Relaxed point defects in Ga2Al4O9 (P-3c1)

Each is one defect in a periodic cell, named by the atoms that it adds and removes. Nearby atoms may have rearranged, and its site needn't be the most stable one. Unless it was free, the lattice is the bulk crystal's, which may come from another functional.

One interstitial Li atom (Al32Ga16LiO72, charge -1), loosely relaxed in r2SCAN:
121
Lattice="9.669 0 0 4.8345 8.3736 0 0 0 13.1524" pbc="T T T"
Al 4.832 2.793 0.219
Al 9.669 2.792 0.214
Al 7.25 6.975 0.219
Al 12.088 6.978 0.22
O 3.1 0.119 1.026
O 7.962 0.119 1.019
O 5.805 1.442 1.026
O 3.167 2.649 1.019
O 8.208 5.606 1.019
O 10.432 6.813 1.026
O 0.964 1.441 1.052
O 8.016 2.631 1.052
O 5.517 4.301 1.055
O 10.357 4.302 1.052
O 3.384 5.632 1.056
O 5.602 6.814 1.055
Ga 4.833 0.001 1.905
Ga 2.42 4.19 1.879
Ga 7.248 4.188 1.879
Ga 4.836 8.37 1.879
Al 2.422 1.401 2.407
Al 7.255 1.388 2.405
Al 4.835 5.582 2.429
Al 9.661 5.583 2.405
O 8.918 1.327 3.239
O 4.051 1.357 3.172
O 11.311 2.873 3.24
O 8.776 4.173 3.239
O 8.883 7.015 3.172
O 11.241 8.372 3.172
O 6.473 2.843 3.274
O 3.945 4.19 3.256
O 6.485 5.509 3.257
O 11.312 5.532 3.274
O 4.074 7.048 3.257
O 6.387 8.372 3.274
Al 4.796 2.719 4.095
Al 9.668 2.792 4.087
Al 7.332 6.983 4.096
Al 12.047 7.044 4.095
Li 9.687 8.362 4.218
Ga 7.225 4.175 4.621
Ga 12.087 4.214 4.621
Ga 4.857 8.358 4.622
O 10.438 1.561 5.449
O 8.216 2.74 5.449
O 3.369 2.764 5.419
O 10.348 4.075 5.449
O 8.005 5.724 5.42
O 12.794 8.259 5.42
O 5.596 1.522 5.544
O 5.509 4.063 5.477
O 12.846 5.758 5.477
O 5.811 6.929 5.478
O 10.603 6.956 5.543
O 7.965 8.273 5.545
Al 7.33 1.389 6.334
Al 2.381 1.471 6.334
Al 9.62 5.519 6.333
Al 4.832 5.583 6.303
Ga 4.827 0.003 6.478
Al 9.667 2.793 6.758
Al 4.827 2.864 6.807
Al 7.19 6.938 6.808
Al 12.148 6.95 6.806
O 1.736 0.125 7.646
O 8.788 1.489 7.633
O 6.49 2.621 7.645
O 1.566 2.68 7.633
O 8.978 4.206 7.633
O 4.124 4.354 7.625
O 6.251 5.584 7.626
O 11.107 5.63 7.644
O 4.122 6.813 7.625
O 6.911 0.109 7.655
O 3.701 1.747 7.651
O 8.72 6.523 7.653
Ga 9.671 0.014 8.455
Ga 7.259 4.178 8.455
Ga 12.072 4.184 8.454
Ga 9.673 8.372 8.661
Al 2.408 1.433 8.984
Al 7.289 1.387 8.985
Al 4.833 5.583 8.984
Al 9.64 5.555 8.984
O 5.71 4.181 9.837
O 12.85 5.523 9.837
O 5.608 7.043 9.837
O 3.29 0.026 9.882
O 8.167 0.003 9.879
O 0.774 1.331 9.854
O 5.629 1.325 9.882
O 3.165 2.886 9.878
O 8.016 2.852 9.855
O 10.546 4.192 9.854
O 8.003 5.486 9.878
O 10.419 7.022 9.882
Al 4.834 2.803 10.695
Al 9.669 2.791 10.691
Al 7.242 6.973 10.694
Al 12.096 6.973 10.695
Ga 0.001 0.001 11.225
Ga 7.251 4.185 11.225
Ga 12.084 4.188 11.224
Ga 4.833 0 11.312
O 4.066 1.568 12.054
O 8.906 1.562 12.054
O 11.114 2.745 12.054
O 6.286 2.752 12.054
O 4.152 4.078 12.053
O 8.986 4.067 12.054
O 6.478 5.744 12.054
O 11.326 5.74 12.054
O 8.694 6.924 12.054
O 13.54 6.926 12.053
O 6.559 8.256 12.054
O 11.41 8.255 12.054
Al 2.41 1.397 12.894
Al 7.256 1.4 12.894
Al 4.834 5.583 12.898
Al 9.67 5.576 12.894

One interstitial Li atom (Al32Ga16LiO72, atomic moments summing to 0.9 μB), loosely relaxed in r2SCAN:
121
Lattice="9.669 0 0 4.8345 8.3736 0 0 0 13.1524" pbc="T T T"
Al 4.832 2.794 0.223
Al 9.669 2.792 0.219
Al 7.25 6.975 0.222
Al 12.089 6.978 0.223
O 3.1 0.119 1.025
O 7.964 0.119 1.021
O 5.805 1.442 1.026
O 3.167 2.651 1.022
O 8.207 5.604 1.021
O 10.432 6.813 1.025
O 0.964 1.442 1.054
O 8.018 2.631 1.054
O 5.515 4.301 1.057
O 10.355 4.301 1.054
O 3.384 5.634 1.057
O 5.603 6.813 1.057
Ga 4.833 0 1.892
Ga 7.248 4.186 1.877
Ga 12.087 4.191 1.878
Ga 4.837 8.371 1.877
Al 2.422 1.403 2.407
Al 7.256 1.388 2.406
Al 4.834 5.582 2.429
Al 9.66 5.582 2.406
O 4.05 1.361 3.174
O 8.881 7.013 3.174
O 11.242 8.371 3.173
O 1.548 0 3.274
O 8.915 1.325 3.253
O 6.477 2.846 3.274
O 11.315 2.871 3.254
O 3.947 4.187 3.264
O 8.776 4.177 3.253
O 6.487 5.512 3.263
O 11.312 5.528 3.274
O 4.07 7.049 3.264
Al 4.802 2.723 4.083
Al 9.668 2.792 4.091
Al 7.326 6.985 4.083
Al 12.045 7.038 4.082
Li 9.679 8.368 4.179
Ga 7.232 4.186 4.62
Ga 12.094 4.204 4.62
Ga 4.844 8.358 4.621
O 5.602 1.523 5.536
O 10.422 1.555 5.463
O 3.378 2.755 5.454
O 8.22 2.757 5.463
O 5.516 4.067 5.476
O 10.362 4.063 5.463
O 8.01 5.736 5.455
O 12.847 5.75 5.476
O 5.804 6.932 5.477
O 10.601 6.949 5.536
O 7.963 8.277 5.537
O 12.781 8.258 5.455
Al 7.321 1.41 6.313
Al 2.369 1.45 6.313
Al 9.645 5.516 6.313
Al 4.833 5.583 6.301
Ga 4.83 0.002 6.403
Al 9.667 2.792 6.774
Al 4.842 2.869 6.789
Al 7.179 6.947 6.789
Al 12.147 6.933 6.789
O 1.733 0.124 7.643
O 6.725 0.098 7.635
O 8.737 1.461 7.633
O 3.803 1.59 7.634
O 6.49 2.624 7.642
O 1.617 2.651 7.633
O 4.132 4.333 7.632
O 8.981 4.264 7.633
O 6.266 5.601 7.632
O 11.111 5.628 7.642
O 8.806 6.688 7.635
O 4.1 6.816 7.632
Ga 0.001 0.003 8.469
Ga 7.252 4.184 8.469
Ga 12.082 4.188 8.468
Ga 4.835 0 8.719
Al 2.392 1.414 8.999
Al 7.28 1.408 8.999
Al 4.833 5.583 8.998
Al 9.664 5.552 8.999
O 8.144 0.001 9.85
O 10.427 1.328 9.847
O 3.178 2.867 9.849
O 8.022 2.867 9.847
O 5.718 4.183 9.838
O 10.556 4.18 9.847
O 8.013 5.507 9.849
O 12.848 5.516 9.838
O 5.603 7.048 9.838
O 3.284 0.022 9.879
O 5.628 1.332 9.879
O 10.425 7.02 9.879
Al 4.833 2.805 10.703
Al 9.668 2.792 10.7
Al 7.24 6.971 10.703
Al 12.098 6.972 10.703
Ga 9.666 0.001 11.233
Ga 2.417 4.185 11.233
Ga 7.253 4.189 11.233
Ga 4.833 0 11.345
O 8.902 1.563 12.048
O 11.115 2.742 12.047
O 6.287 2.752 12.05
O 4.152 4.076 12.047
O 8.988 4.069 12.048
O 6.479 5.745 12.047
O 11.324 5.739 12.05
O 13.539 6.926 12.047
O 6.558 8.257 12.05
O 4.063 1.569 12.054
O 8.695 6.922 12.054
O 11.412 8.257 12.054
Al 2.408 1.397 12.897
Al 7.257 1.403 12.896
Al 4.834 5.582 12.898
Al 9.672 5.574 12.896

One interstitial Li atom (Al72Ga36LiO162, charge +1), relaxed in r2SCAN:
271
Lattice="-14.5036 0 0 -7.2518 -12.5605 0 -7.2518 4.1868 13.1524" pbc="T T T"
Al -16.921 -9.767 0.022
Al -12.086 -9.77 0.238
Al -7.255 -9.769 0.234
Al -14.501 -5.579 0.234
Al -9.669 -5.582 0.238
Al -4.834 -5.581 0.238
Al -12.088 -1.394 0.237
Al -7.251 -1.398 0.234
Al -2.418 -1.395 0.241
O -20.772 -11.106 1.084
O -16.004 -11.082 1.065
O -11.123 -11.119 1.081
O -18.517 -9.905 1.064
O -13.751 -9.932 1.084
O -8.903 -9.932 1.081
O -16.242 -8.318 1.065
O -11.408 -8.259 1.082
O -6.574 -8.259 1.075
O -18.364 -6.942 1.084
O -13.535 -6.924 1.075
O -8.702 -6.931 1.08
O -16.153 -5.764 1.082
O -11.32 -5.745 1.079
O -6.481 -5.749 1.082
O -13.819 -4.07 1.08
O -8.985 -4.07 1.079
O -4.148 -4.073 1.081
O -15.953 -2.745 1.079
O -11.118 -2.737 1.082
O -6.285 -2.743 1.08
O -13.737 -1.555 1.081
O -8.899 -1.563 1.075
O -4.07 -1.558 1.079
O -11.395 0.129 1.084
O -6.586 0.126 1.083
O -1.732 0.118 1.08
Ga -19.363 -8.363 1.897
Ga -14.483 -8.355 1.896
Ga -9.67 -8.373 1.904
Ga -16.919 -4.184 1.905
Ga -12.085 -4.184 1.903
Ga -7.252 -4.187 1.903
Ga -14.506 0.001 1.906
Ga -9.665 -0.025 1.897
Ga -4.835 -0.002 1.906
Li -16.92 -9.773 2.192
Al -9.668 -11.165 2.445
Al -12.081 -6.975 2.443
Al -7.256 -6.974 2.443
Al -14.505 -2.791 2.444
Al -9.67 -2.796 2.443
Al -4.835 -2.789 2.444
Al -19.351 -11.177 2.453
Al -14.486 -11.169 2.453
Al -16.925 -6.96 2.452
O -22.514 -11.233 3.286
O -17.679 -11.172 3.302
O -12.851 -11.232 3.293
O -20.092 -9.693 3.285
O -15.326 -9.723 3.302
O -10.434 -9.699 3.287
O -17.758 -8.41 3.302
O -12.985 -8.38 3.286
O -8.137 -8.372 3.288
O -20.091 -7.054 3.286
O -15.269 -7.06 3.284
O -10.434 -7.049 3.289
O -17.689 -5.512 3.292
O -12.851 -5.513 3.287
O -8.016 -5.511 3.289
O -15.392 -4.193 3.285
O -10.557 -4.185 3.289
O -5.722 -4.186 3.287
O -17.685 -2.863 3.288
O -12.851 -2.861 3.287
O -8.019 -2.86 3.287
O -15.267 -1.323 3.289
O -10.435 -1.311 3.287
O -5.605 -1.32 3.285
O -12.971 -0.001 3.293
O -8.149 0.008 3.285
O -3.307 0.001 3.288
Al -21.758 -9.767 4.136
Al -12.082 -9.771 4.139
Al -19.339 -5.577 4.139
Al -14.5 -5.581 4.136
Al -9.669 -5.582 4.133
Al -16.921 -1.395 4.134
Al -12.09 -1.398 4.139
Al -7.253 -1.398 4.136
Al -16.921 -9.768 4.359
Ga -19.348 -8.371 4.676
Ga -14.496 -8.366 4.676
Ga -9.67 -8.375 4.672
Ga -16.918 -4.183 4.675
Ga -12.087 -4.184 4.672
Ga -7.25 -4.186 4.671
Ga -14.508 0.001 4.677
Ga -9.667 -0.009 4.677
Ga -4.834 -0.004 4.676
O -23.207 -9.818 5.496
O -13.55 -9.819 5.498
O -21.071 -8.49 5.496
O -11.409 -8.488 5.494
O -18.564 -6.824 5.498
O -13.738 -6.813 5.496
O -8.904 -6.816 5.493
O -20.786 -5.635 5.494
O -15.955 -5.634 5.496
O -11.121 -5.628 5.493
O -18.651 -4.306 5.498
O -13.82 -4.3 5.496
O -8.983 -4.302 5.493
O -16.152 -2.626 5.497
O -11.316 -2.622 5.494
O -6.484 -2.628 5.496
O -18.371 -1.445 5.498
O -13.535 -1.438 5.498
O -8.701 -1.442 5.496
O -16.239 -0.114 5.498
O -11.398 -0.103 5.499
O -6.572 -0.112 5.497
O -13.733 1.561 5.497
O -4.074 1.558 5.498
O -18.377 -9.797 5.554
O -16.217 -8.493 5.553
O -8.917 1.545 5.554
Al -21.758 -6.98 6.335
Al -12.087 -6.975 6.335
Al -19.337 -2.792 6.339
Al -14.504 -2.789 6.339
Al -9.666 -2.792 6.336
Al -16.923 1.395 6.339
Al -16.92 -6.969 6.361
Al -12.094 1.393 6.362
Al -7.246 1.391 6.361
Al -21.757 -9.771 6.814
Al -12.087 -9.769 6.814
Al -19.338 -5.582 6.813
Al -14.506 -5.579 6.814
Al -9.669 -5.582 6.804
Al -16.921 -1.396 6.814
Al -12.086 -1.395 6.814
Al -7.249 -1.395 6.814
Al -16.921 -9.769 6.917
O -24.94 -9.933 7.65
O -22.439 -8.26 7.647
O -12.776 -8.258 7.65
O -20.302 -6.933 7.649
O -10.636 -6.932 7.642
O -22.52 -5.744 7.643
O -12.856 -5.746 7.647
O -20.021 -4.071 7.65
O -10.355 -4.07 7.643
O -8.217 -2.742 7.648
O -20.11 -9.932 7.664
O -15.262 -9.933 7.685
O -17.608 -8.25 7.684
O -15.469 -6.925 7.664
O -17.689 -5.744 7.657
O -15.189 -4.07 7.654
O -17.887 -2.745 7.654
O -13.054 -2.743 7.65
O -20.104 -1.558 7.654
O -15.27 -1.558 7.654
O -10.434 -1.554 7.65
O -17.606 0.116 7.654
O -12.771 0.113 7.658
O -7.934 0.112 7.664
O -15.471 1.442 7.654
O -10.641 1.437 7.685
O -5.799 1.444 7.658
Ga -24.174 -8.376 8.463
Ga -19.348 -8.373 8.495
Ga -14.5 -8.365 8.495
Ga -21.752 -4.186 8.464
Ga -16.92 -4.184 8.483
Ga -12.09 -4.185 8.463
Ga -19.337 -0.002 8.483
Ga -14.507 0 8.484
Ga -9.664 -0.008 8.496
Al -21.748 -6.978 9.005
Al -16.921 -6.975 9.034
Al -12.09 -6.984 9.005
Al -19.336 -2.791 9.017
Al -14.505 -2.789 9.018
Al -9.673 -2.785 9.005
Al -16.922 1.394 9.018
Al -12.089 1.394 9.034
Al -7.249 1.395 9.034
O -23.405 -7.056 9.833
O -11.329 -5.51 9.833
O -23.28 -4.181 9.834
O -25.705 -8.378 9.855
O -20.873 -8.37 9.869
O -16.034 -8.372 9.876
O -18.575 -7.046 9.873
O -13.734 -7.046 9.869
O -20.986 -5.511 9.855
O -16.157 -5.512 9.871
O -18.451 -4.186 9.866
O -13.618 -4.189 9.861
O -20.991 -2.859 9.861
O -16.155 -2.862 9.866
O -11.324 -2.858 9.855
O -18.573 -1.325 9.865
O -13.74 -1.325 9.866
O -8.905 -1.33 9.869
O -20.868 0.001 9.87
O -16.034 0.001 9.866
O -11.201 -0.002 9.873
O -18.573 1.326 9.866
O -13.739 1.325 9.871
O -8.903 1.325 9.876
O -16.154 2.862 9.861
O -11.323 2.862 9.876
O -6.484 2.863 9.873
Al -24.173 -5.583 10.608
Al -19.338 -5.58 10.712
Al -14.506 -5.582 10.711
Al -21.754 -1.393 10.711
Al -16.921 -1.396 10.71
Al -12.089 -1.396 10.711
Al -19.338 2.79 10.711
Al -14.503 2.79 10.711
Al -9.67 2.792 10.722
Ga -24.174 -8.384 11.223
Ga -21.745 -4.18 11.223
Ga -16.92 -4.187 11.25
Ga -12.097 -4.181 11.223
Ga -19.338 -0.001 11.249
Ga -14.505 0.001 11.25
Ga -19.335 -8.37 11.253
Ga -14.504 -8.377 11.252
Ga -9.673 0.002 11.253
O -24.958 -6.813 12.019
O -22.713 -5.644 12.019
O -24.848 -4.286 12.019
O -27.274 -8.487 12.08
O -22.45 -8.482 12.077
O -17.605 -8.487 12.082
O -20.107 -6.814 12.08
O -15.263 -6.816 12.081
O -17.888 -5.628 12.079
O -13.043 -5.624 12.077
O -20.027 -4.304 12.079
O -15.185 -4.302 12.076
O -22.523 -2.639 12.077
O -17.685 -2.629 12.076
O -12.849 -2.631 12.079
O -20.306 -1.445 12.075
O -15.47 -1.441 12.077
O -10.636 -1.444 12.08
O -22.445 -0.12 12.08
O -17.607 -0.116 12.076
O -12.772 -0.116 12.079
O -20.103 1.559 12.078
O -15.272 1.562 12.075
O -10.438 1.559 12.081
O -17.887 2.749 12.078
O -8.218 2.743 12.081
O -13.055 2.752 12.08
Al -26.592 -6.98 12.91
Al -21.753 -6.977 12.909
Al -16.92 -6.976 12.917
Al -24.174 -2.786 12.909
Al -19.334 -2.791 12.913
Al -14.505 -2.788 12.913
Al -21.754 1.395 12.917
Al -16.923 1.393 12.913
Al -12.089 1.396 12.917
